Relaxed structures from a DFT study of Sn on Ge's site at the 90° Shockley partial in Ge (Fd-3m)

They can include metastable forms and reference structures, such as a clean host or a free molecule. Learned potentials proposed many of the starting structures, and made any amorphous part.

The defect in the dipole's cell (Ge575Sn), relaxed in r2SCAN:
576
Lattice="19.6666 -19.7399 -0.006 21.9507 19.7399 -0.0039 0 0 16.0607" pbc="T T T"
Ge 17.192 -13.553 0.05
Ge 24.106 -13.557 0.039
Ge 19.503 -12.731 0.038
Ge 26.373 -12.689 0.027
Ge 12.455 -10.28 0.035
Ge 19.467 -10.27 -0.007
Ge 14.795 -9.445 -0.001
Ge 27.411 9.462 -0.003
Ge 29.75 10.296 0.033
Ge 15.838 12.694 0.033
Ge 22.71 12.747 0.04
Ge 18.106 13.56 0.046
Ge 25.022 13.57 0.049
Ge 21.941 -16.854 0.102
Ge 17.315 -16.014 0.105
Ge 7.797 -6.94 0.056
Ge 10.13 -6.038 0.05
Ge 10.119 -3.516 0.072
Ge 33.17 -3.054 0.126
Ge 5.274 -2.866 0.116
Ge 36.969 2.883 0.119
Ge 9.04 3.029 0.116
Ge 4.543 3.73 0.102
Ge 32.061 6.074 0.064
Ge 34.409 6.954 0.051
Ge 18.008 16.011 0.105
Ge 24.919 16.031 0.096
Ge 20.274 16.865 0.107
Ge 39.632 -0.413 0.199
Ge 2.586 0.425 0.205
Ge 32.01 3.566 0.162
Ge 4.94 -0.406 0.27
Ge 37.279 0.417 0.264
Ge 9.486 0.651 0.549
Ge 32.723 -0.686 0.568
Ge 30.342 -0.664 1.487
Ge 11.861 0.667 1.491
Ge 16.446 -0.414 1.762
Ge 23.397 -0.404 1.822
Ge 18.806 0.414 1.823
Ge 25.757 0.425 1.761
Ge 29.776 -10.226 1.934
Ge 32.089 -7.093 1.93
Ge 25.229 -6.988 1.938
Ge 20.665 -6.161 1.94
Ge 27.529 -6.185 1.914
Ge 20.775 -3.699 1.897
Ge 27.585 -3.746 1.873
Ge 13.729 -3.627 1.898
Ge 29.898 -3.044 1.859
Ge 16.132 -2.863 1.89
Ge 23.108 -2.856 1.885
Ge 19.096 2.866 1.886
Ge 26.054 2.876 1.896
Ge 12.306 3.048 1.862
Ge 28.447 3.645 1.909
Ge 21.428 3.71 1.897
Ge 14.619 3.753 1.875
Ge 14.678 6.192 1.917
Ge 21.54 6.172 1.94
Ge 16.978 6.995 1.94
Ge 10.121 7.1 1.935
Ge 12.433 10.233 1.94
Ge 22.959 -12.729 2.041
Ge 15.972 -10.27 2.011
Ge 22.919 -10.273 1.993
Ge 18.302 -9.452 1.995
Ge 11.287 -9.418 2.044
Ge 25.209 -9.432 1.98
Ge 18.335 -6.987 1.951
Ge 11.303 -6.908 2.046
Ge 34.364 -6.261 2.046
Ge 13.663 -6.112 1.959
Ge 28.537 6.131 1.959
Ge 7.851 6.257 2.047
Ge 23.869 7 1.951
Ge 17 9.44 1.984
Ge 30.913 9.448 2.048
Ge 23.905 9.465 1.996
Ge 19.291 10.282 1.997
Ge 26.234 10.284 2.01
Ge 19.254 12.737 2.047
Ge 18.497 -16.846 2.117
Ge 20.784 -16.015 2.105
Ge 13.671 -13.585 2.068
Ge 20.667 -13.559 2.053
Ge 15.998 -12.743 2.05
Ge 6.585 -6.141 2.07
Ge 34.306 -3.834 2.116
Ge 6.505 -3.666 2.11
Ge 36.521 -2.887 2.112
Ge 8.825 -2.766 2.12
Ge 33.372 2.78 2.134
Ge 5.69 2.897 2.12
Ge 35.7 3.679 2.097
Ge 7.911 3.826 2.111
Ge 30.894 6.944 2.052
Ge 26.211 12.757 2.051
Ge 21.545 13.572 2.054
Ge 21.438 16.029 2.105
Ge 23.729 16.859 2.112
Ge 1.474 -0.417 2.207
Ge 40.745 0.429 2.2
Ge 36.161 -0.433 2.295
Ge 6.05 0.446 2.301
Ge 8.43 -0.324 2.486
Ge 33.777 0.333 2.483
Ge 12.927 -0.311 3.573
Ge 29.279 0.32 3.571
Ge 26.879 -0.414 3.742
Ge 15.326 0.425 3.744
Ge 19.925 -0.419 3.837
Ge 22.277 0.428 3.837
Ge 28.63 -9.443 3.944
Ge 28.632 -7.025 3.926
Ge 30.947 -6.325 3.926
Ge 24.116 -6.145 3.94
Ge 30.95 -3.923 3.892
Ge 17.282 -3.698 3.904
Ge 24.219 -3.686 3.896
Ge 19.642 -2.873 3.901
Ge 26.537 -2.861 3.872
Ge 12.558 -2.76 3.897
Ge 29.643 2.773 3.893
Ge 15.667 2.87 3.874
Ge 22.554 2.883 3.903
Ge 17.985 3.695 3.897
Ge 24.91 3.711 3.907
Ge 11.258 3.932 3.895
Ge 18.09 6.154 3.942
Ge 11.262 6.333 3.931
Ge 13.577 7.034 3.93
Ge 13.58 9.452 3.95
Ge 26.374 -12.688 4.043
Ge 19.464 -10.273 4.008
Ge 26.34 -10.254 3.992
Ge 14.794 -9.447 4.014
Ge 21.775 -9.445 3.995
Ge 14.825 -6.963 3.971
Ge 21.806 -6.984 3.953
Ge 17.179 -6.164 3.953
Ge 25.023 6.177 3.954
Ge 20.399 6.995 3.953
Ge 27.376 6.979 3.97
Ge 20.433 9.455 3.998
Ge 27.41 9.464 4.014
Ge 15.871 10.258 3.999
Ge 22.743 10.286 4.009
Ge 21.944 -16.853 4.12
Ge 17.292 -16.018 4.108
Ge 17.187 -13.557 4.064
Ge 24.108 -13.557 4.055
Ge 19.499 -12.735 4.053
Ge 12.454 -10.28 4.05
Ge 7.796 -6.936 4.074
Ge 10.13 -6.037 4.066
Ge 10.119 -3.515 4.088
Ge 33.17 -3.021 4.127
Ge 5.274 -2.865 4.131
Ge 36.934 2.879 4.121
Ge 9.041 3.029 4.13
Ge 32.086 3.53 4.094
Ge 4.545 3.731 4.119
Ge 32.073 6.055 4.062
Ge 34.408 6.955 4.065
Ge 29.747 10.303 4.052
Ge 15.84 12.69 4.053
Ge 22.71 12.748 4.055
Ge 18.104 13.568 4.059
Ge 25.021 13.571 4.064
Ge 18.003 16.022 4.116
Ge 24.919 16.032 4.111
Ge 20.272 16.866 4.121
Ge 39.627 -0.412 4.212
Ge 2.587 0.425 4.221
Ge 4.941 -0.406 4.286
Ge 37.271 0.419 4.279
Ge 32.724 -0.642 4.563
Ge 9.486 0.651 4.564
Ge 30.347 -0.657 5.503
Ge 11.862 0.667 5.506
Ge 16.445 -0.415 5.777
Ge 23.398 -0.404 5.837
Ge 18.805 0.413 5.839
Ge 25.758 0.425 5.774
Ge 29.777 -10.225 5.949
Ge 32.089 -7.091 5.945
Ge 27.53 -6.183 5.929
Ge 20.775 -3.699 5.912
Ge 27.588 -3.743 5.888
Ge 13.729 -3.628 5.913
Ge 29.901 -3.038 5.874
Ge 16.132 -2.864 5.905
Ge 23.108 -2.856 5.9
Ge 19.092 2.865 5.902
Ge 26.068 2.875 5.902
Ge 12.306 3.048 5.877
Ge 28.472 3.641 5.907
Ge 21.421 3.71 5.912
Ge 14.619 3.753 5.891
Ge 14.678 6.192 5.933
Ge 15.971 -10.27 6.026
Ge 22.919 -10.274 6.008
Ge 18.301 -9.453 6.01
Ge 25.209 -9.432 5.994
Ge 18.335 -6.987 5.966
Ge 25.23 -6.987 5.952
Ge 20.665 -6.161 5.955
Ge 13.662 -6.113 5.974
Ge 28.541 6.127 5.97
Ge 21.538 6.171 5.956
Ge 16.979 6.994 5.956
Ge 23.866 7.001 5.965
Ge 10.122 7.101 5.95
Ge 17.002 9.438 6
Ge 23.904 9.467 6.011
Ge 12.434 10.235 5.955
Ge 19.29 10.285 6.011
Ge 26.232 10.287 6.024
Ge 18.482 -16.846 6.125
Ge 20.774 -16.016 6.115
Ge 13.67 -13.584 6.082
Ge 20.665 -13.56 6.066
Ge 15.997 -12.744 6.066
Ge 22.958 -12.729 6.055
Ge 11.287 -9.419 6.059
Ge 11.303 -6.909 6.061
Ge 34.36 -6.249 6.057
Ge 6.583 -6.136 6.085
Ge 34.299 -3.816 6.122
Ge 6.505 -3.663 6.125
Ge 36.521 -2.885 6.128
Ge 8.825 -2.765 6.135
Ge 33.382 2.778 6.125
Ge 5.694 2.897 6.135
Ge 35.702 3.68 6.116
Ge 7.914 3.826 6.126
Ge 7.852 6.258 6.062
Ge 30.901 6.927 6.055
Ge 30.916 9.438 6.056
Ge 19.253 12.741 6.06
Ge 26.21 12.759 6.066
Ge 21.545 13.573 6.069
Ge 21.437 16.03 6.12
Ge 23.728 16.86 6.127
Ge 1.472 -0.416 6.221
Ge 40.74 0.43 6.213
Ge 36.161 -0.432 6.312
Ge 6.051 0.446 6.317
Ge 8.431 -0.323 6.502
Ge 33.779 0.336 6.5
Ge 12.927 -0.311 7.589
Ge 29.279 0.322 7.585
Ge 26.879 -0.414 7.756
Ge 15.326 0.424 7.76
Ge 28.632 -7.024 7.941
Ge 30.947 -6.323 7.941
Ge 30.951 -3.922 7.907
Ge 17.282 -3.698 7.919
Ge 24.219 -3.686 7.911
Ge 19.642 -2.873 7.916
Ge 26.538 -2.86 7.887
Ge 12.559 -2.76 7.912
Ge 19.925 -0.419 7.852
Ge 22.277 0.428 7.851
Ge 29.643 2.774 7.904
Ge 15.667 2.87 7.89
Ge 22.555 2.883 7.912
Ge 17.984 3.695 7.914
Ge 24.911 3.711 7.911
Ge 11.259 3.932 7.911
Ge 11.262 6.334 7.946
Ge 13.577 7.034 7.945
Ge 19.464 -10.273 8.023
Ge 26.341 -10.254 8.006
Ge 14.795 -9.447 8.029
Ge 21.775 -9.444 8.01
Ge 28.63 -9.443 7.959
Ge 14.825 -6.962 7.986
Ge 21.806 -6.984 7.967
Ge 17.179 -6.164 7.968
Ge 24.116 -6.145 7.955
Ge 18.09 6.154 7.958
Ge 25.023 6.177 7.965
Ge 20.399 6.995 7.968
Ge 27.376 6.98 7.979
Ge 13.58 9.453 7.964
Ge 20.433 9.455 8.012
Ge 27.41 9.464 8.025
Ge 15.87 10.261 8.011
Ge 22.743 10.286 8.024
Ge 21.945 -16.853 8.128
Ge 17.292 -16.018 8.124
Ge 17.188 -13.557 8.079
Ge 24.108 -13.556 8.069
Ge 19.5 -12.734 8.067
Ge 26.374 -12.687 8.057
Ge 12.455 -10.279 8.065
Ge 7.796 -6.935 8.084
Ge 10.13 -6.037 8.08
Ge 10.119 -3.515 8.103
Ge 33.17 -3.019 8.141
Ge 5.274 -2.865 8.147
Ge 36.934 2.88 8.14
Ge 9.041 3.029 8.146
Ge 32.086 3.53 8.079
Ge 4.546 3.731 8.129
Ge 32.074 6.056 8.074
Ge 34.408 6.956 8.079
Ge 29.747 10.304 8.058
Ge 15.839 12.694 8.063
Ge 22.71 12.748 8.07
Ge 18.104 13.568 8.073
Ge 25.021 13.571 8.08
Ge 18.002 16.022 8.131
Ge 24.919 16.032 8.126
Ge 20.272 16.867 8.136
Ge 39.627 -0.411 8.228
Ge 2.586 0.425 8.234
Ge 4.94 -0.406 8.3
Ge 37.272 0.42 8.295
Ge 32.727 -0.64 8.581
Ge 9.486 0.651 8.58
Ge 30.347 -0.657 9.517
Ge 11.862 0.667 9.521
Ge 16.446 -0.414 9.792
Ge 25.758 0.425 9.789
Ge 27.53 -6.183 9.944
Ge 20.776 -3.698 9.927
Ge 27.588 -3.743 9.903
Ge 13.729 -3.627 9.928
Ge 29.901 -3.038 9.889
Ge 16.132 -2.863 9.92
Ge 23.109 -2.855 9.915
Ge 23.398 -0.403 9.851
Ge 18.806 0.414 9.854
Ge 19.096 2.865 9.917
Ge 26.056 2.876 9.909
Ge 12.307 3.048 9.893
Ge 28.449 3.647 9.906
Ge 21.428 3.71 9.927
Ge 14.619 3.754 9.906
Ge 14.678 6.193 9.948
Ge 15.973 -10.269 10.041
Ge 22.92 -10.273 10.022
Ge 29.776 -10.225 9.964
Ge 18.303 -9.451 10.025
Ge 25.21 -9.431 10.009
Ge 32.088 -7.092 9.96
Ge 18.336 -6.986 9.981
Ge 25.23 -6.986 9.967
Ge 20.666 -6.16 9.97
Ge 13.663 -6.112 9.988
Ge 28.537 6.132 9.98
Ge 21.54 6.172 9.97
Ge 16.978 6.996 9.971
Ge 23.869 7 9.98
Ge 10.121 7.101 9.965
Ge 17 9.441 10.014
Ge 23.905 9.465 10.026
Ge 12.433 10.234 9.97
Ge 19.291 10.283 10.025
Ge 26.234 10.285 10.039
Ge 18.5 -16.846 10.131
Ge 20.786 -16.014 10.125
Ge 13.673 -13.583 10.096
Ge 20.668 -13.558 10.081
Ge 15.999 -12.742 10.081
Ge 22.96 -12.728 10.07
Ge 11.288 -9.418 10.073
Ge 11.303 -6.908 10.075
Ge 34.361 -6.253 10.069
Ge 6.585 -6.141 10.1
Ge 34.301 -3.824 10.131
Ge 6.505 -3.666 10.14
Ge 36.52 -2.885 10.145
Ge 33.374 2.781 10.113
Ge 5.69 2.897 10.15
Ge 35.701 3.682 10.134
Ge 7.911 3.826 10.142
Ge 7.851 6.257 10.077
Ge 30.893 6.946 10.057
Ge 30.914 9.449 10.063
Ge 19.254 12.738 10.072
Ge 26.211 12.758 10.081
Ge 21.545 13.572 10.084
Ge 21.438 16.029 10.134
Ge 23.729 16.86 10.142
Ge 8.825 -2.766 10.15
Ge 1.473 -0.416 10.236
Ge 40.743 0.429 10.228
Ge 36.162 -0.431 10.327
Ge 6.05 0.446 10.332
Ge 8.43 -0.324 10.517
Ge 33.78 0.339 10.519
Ge 12.928 -0.311 11.604
Ge 29.279 0.322 11.598
Ge 26.881 -0.413 11.771
Ge 15.326 0.425 11.774
Ge 30.945 -3.93 11.921
Ge 17.282 -3.696 11.934
Ge 24.221 -3.685 11.926
Ge 19.643 -2.872 11.931
Ge 26.539 -2.859 11.902
Ge 12.559 -2.761 11.927
Ge 19.926 -0.418 11.867
Ge 22.279 0.429 11.866
Ge 29.606 2.781 11.898
Ge 15.668 2.87 11.905
Ge 22.561 2.884 11.93
Ge 17.986 3.696 11.928
Ge 24.919 3.71 11.931
Ge 11.257 3.932 11.925
Ge 19.467 -10.27 12.038
Ge 26.339 -10.256 12.022
Ge 14.796 -9.444 12.043
Ge 21.778 -9.443 12.025
Ge 28.628 -9.446 11.974
Ge 14.825 -6.96 12
Ge 21.808 -6.982 11.983
Ge 28.628 -7.028 11.956
Ge 30.943 -6.33 11.956
Ge 17.18 -6.162 11.984
Ge 24.118 -6.144 11.97
Ge 32.01 3.573 12.003
Ge 18.091 6.154 11.973
Ge 25.025 6.176 11.982
Ge 11.262 6.333 11.961
Ge 13.577 7.034 11.96
Ge 20.4 6.995 11.983
Ge 27.378 6.978 11.996
Ge 13.579 9.452 11.979
Ge 20.433 9.455 12.028
Ge 27.411 9.462 12.042
Ge 15.869 10.262 12.027
Ge 22.743 10.285 12.039
Ge 21.941 -16.854 12.146
Ge 17.319 -16.015 12.126
Ge 17.192 -13.553 12.094
Ge 24.106 -13.557 12.085
Ge 19.503 -12.731 12.082
Ge 26.373 -12.689 12.073
Ge 12.455 -10.279 12.08
Ge 7.797 -6.941 12.102
Ge 10.13 -6.039 12.096
Ge 10.119 -3.516 12.118
Ge 33.166 -3.04 12.146
Ge 36.973 2.883 12.139
Ge 4.543 3.73 12.147
Ge 32.061 6.079 12.069
Ge 34.41 6.955 12.093
Ge 29.751 10.296 12.077
Ge 15.837 12.696 12.079
Ge 22.71 12.747 12.085
Ge 18.105 13.562 12.086
Ge 25.022 13.57 12.095
Ge 18.008 16.013 12.141
Ge 24.918 16.031 12.141
Ge 5.274 -2.866 12.162
Ge 39.629 -0.412 12.242
Ge 2.586 0.425 12.25
Ge 9.04 3.029 12.161
Ge 20.274 16.865 12.15
Ge 4.94 -0.406 12.315
Ge 37.275 0.418 12.311
Ge 32.729 -0.668 12.589
Ge 9.486 0.651 12.595
Ge 30.352 -0.65 13.533
Ge 11.861 0.667 13.536
Ge 16.446 -0.414 13.807
Ge 25.76 0.426 13.804
Ge 20.778 -3.696 13.942
Ge 27.591 -3.741 13.919
Ge 13.729 -3.628 13.943
Ge 29.904 -3.034 13.904
Ge 16.132 -2.863 13.936
Ge 23.11 -2.854 13.93
Ge 23.4 -0.402 13.867
Ge 18.806 0.414 13.869
Ge 19.097 2.866 13.932
Ge 26.069 2.876 13.933
Ge 12.306 3.048 13.908
Ge 28.47 3.645 13.939
Ge 21.428 3.71 13.942
Ge 14.619 3.753 13.921
Ge 22.919 -10.273 14.038
Ge 29.776 -10.226 13.979
Ge 18.31 -9.442 14.041
Ge 25.21 -9.431 14.025
Ge 32.088 -7.093 13.975
Ge 18.34 -6.98 13.996
Ge 25.23 -6.986 13.983
Ge 20.669 -6.156 13.985
Ge 27.53 -6.182 13.959
Ge 13.663 -6.113 14.004
Ge 28.538 6.13 14
Ge 14.678 6.192 13.963
Ge 21.54 6.172 13.986
Ge 16.978 6.996 13.986
Ge 23.87 7 13.996
Ge 10.121 7.1 13.98
Ge 17 9.44 14.029
Ge 23.906 9.465 14.041
Ge 12.433 10.233 13.985
Ge 19.291 10.284 14.041
Ge 20.778 -16.016 14.146
Ge 13.695 -13.556 14.112
Ge 20.666 -13.559 14.097
Ge 16.014 -12.72 14.096
Ge 22.959 -12.729 14.086
Ge 15.983 -10.253 14.056
Ge 11.288 -9.42 14.089
Ge 11.303 -6.91 14.091
Ge 34.36 -6.249 14.086
Ge 6.585 -6.141 14.115
Sn 33.372 2.777 14.141
Ge 35.821 3.725 14.143
Ge 7.85 6.257 14.092
Ge 30.899 6.924 14.085
Ge 30.917 9.435 14.086
Ge 26.235 10.284 14.055
Ge 19.253 12.739 14.089
Ge 26.211 12.757 14.096
Ge 21.545 13.572 14.099
Ge 21.438 16.028 14.15
Ge 18.489 -16.846 14.156
Ge 34.301 -3.817 14.151
Ge 6.505 -3.667 14.155
Ge 36.536 -2.909 14.158
Ge 8.825 -2.767 14.165
Ge 40.743 0.429 14.244
Ge 5.689 2.897 14.165
Ge 7.911 3.826 14.157
Ge 23.728 16.859 14.157
Ge 36.188 -0.467 14.344
Ge 1.473 -0.416 14.251
Ge 6.05 0.445 14.347
Ge 8.43 -0.324 14.531
Ge 33.807 0.212 14.551
Ge 12.927 -0.311 15.619
Ge 29.279 0.325 15.62
Ge 26.879 -0.413 15.788
Ge 15.326 0.425 15.79
Ge 30.945 -3.932 15.937
Ge 17.282 -3.697 15.95
Ge 24.22 -3.685 15.942
Ge 19.643 -2.872 15.946
Ge 26.538 -2.859 15.917
Ge 12.558 -2.761 15.942
Ge 19.926 -0.418 15.883
Ge 22.279 0.429 15.882
Ge 15.668 2.87 15.919
Ge 22.56 2.884 15.945
Ge 17.986 3.696 15.943
Ge 24.919 3.71 15.948
Ge 11.258 3.932 15.941
Ge 26.339 -10.256 16.037
Ge 21.778 -9.443 16.041
Ge 28.628 -9.447 15.989
Ge 14.825 -6.961 16.017
Ge 21.807 -6.983 15.998
Ge 28.628 -7.029 15.971
Ge 30.943 -6.332 15.97
Ge 17.179 -6.162 15.999
Ge 24.118 -6.144 15.986
Ge 29.608 2.78 15.961
Ge 18.091 6.154 15.988
Ge 25.025 6.176 15.998
Ge 11.262 6.333 15.976
Ge 13.577 7.034 15.975
Ge 20.4 6.995 15.998
Ge 27.378 6.977 16.014
Ge 13.579 9.452 15.995
Ge 20.433 9.455 16.043
Ge 15.87 10.261 16.042
Ge 22.743 10.285 16.054
